Relaxed point defects in Ca4NiO6 (R-3c)

Each is one defect in a periodic cell, named by the atoms that it adds and removes. Nearby atoms may have rearranged, and its site needn't be the most stable one. Unless it was free, the lattice is the bulk crystal's, which may come from another functional.

Ni in place of one O atom (Ca32Ni9O47, charge +3, atomic moments summing to 4.7 μB), loosely relaxed in r2SCAN:
88
Lattice="0 0 -11.0753 -9.0934 5.2501 -3.6918 9.0934 5.2501 -3.6918" pbc="T T T"
O -0.5 9.148 -17.254
Ni 4.504 7.863 -16.583
O -4.011 6.426 -15.591
O 5.168 6.408 -15.576
Ca -1.686 7.617 -15.648
O 2.991 8 -15.444
O 4.051 4.203 -14.013
Ni -6.909 5.142 -13.992
O -0.935 9.314 -14.026
O -5.33 4.147 -13.924
Ca -4.731 7.746 -13.868
Ca -2.867 4.975 -13.847
Ca 6.29 4.954 -13.759
Ca 4.6 7.764 -13.812
Ca 1.184 7.869 -13.815
O 1.517 5.462 -13.658
O -1.017 6.48 -13.668
O -0.628 3.813 -13.646
Ni 4.575 2.701 -12.966
Ni 0.006 10.492 -12.861
O -6.862 6.504 -12.836
O -3.692 6.626 -12.157
O 3.023 7.638 -12.19
Ca -1.724 2.357 -12.054
O 5.555 6.637 -12.11
Ca -1.683 8.182 -12.064
Ca -0.032 5.302 -12.007
Ca 3.381 5.255 -11.976
O 2.969 2.871 -11.934
O -3.586 3.819 -11.796
O 0.553 9.007 -11.776
O 5.471 3.82 -11.747
Ca -5.543 5.086 -11.61
Ni -0.112 0.075 -11.045
Ni -4.42 7.907 -11.01
Ca 1.016 2.813 -10.304
O -0.975 4.066 -10.319
O 1.549 5.109 -10.344
O -0.597 6.727 -10.289
O -7.515 5.008 -10.236
Ca 1.721 7.564 -10.219
Ca -2.816 5.527 -10.096
Ca 6.206 5.523 -10.126
Ca -0.01 10.432 -10.105
O -2.834 8.157 -9.971
O -0.943 1.282 -9.938
O -5.079 6.516 -9.905
O 3.956 6.493 -9.936
Ni 0.011 5.282 -9.221
O 5.008 4.014 -8.571
O -3.939 4.062 -8.528
Ca -1.677 2.918 -8.27
Ca -6.172 4.995 -8.333
Ca 2.862 5.108 -8.307
Ca 0.108 0.11 -8.221
O 0.703 3.81 -8.161
Ca -1.179 7.85 -8.227
O -1.527 5.462 -8.107
O 7.534 5.457 -8.09
O 0.929 6.526 -8.113
O 1.27 9.49 -8.091
Ni -4.533 2.648 -7.385
O -5.434 6.808 -6.849
O -0.555 1.478 -6.565
O 3.575 6.644 -6.639
O -2.935 7.737 -6.626
Ca -0.01 5.154 -6.45
Ca -3.29 5.291 -6.513
Ca 5.73 5.317 -6.54
Ca 1.669 2.299 -6.377
O 3.535 3.822 -6.418
Ca 1.594 7.847 -6.361
O -3.02 2.905 -6.26
O -5.536 3.913 -6.346
Ca -6.141 5.743 -5.136
O 0.965 4.007 -4.78
O 7.459 4.932 -4.849
O -1.571 5.017 -4.788
O 0.541 6.651 -4.783
Ca -1.236 2.617 -4.593
Ca -4.627 2.753 -4.619
Ca 4.643 2.812 -4.642
Ca 2.858 5.527 -4.548
O 0.968 1.191 -4.346
Ni -0.036 5.239 -3.684
O -3.081 2.49 -2.974
Ca 1.621 2.976 -2.808
O 0.524 1.481 -1.095
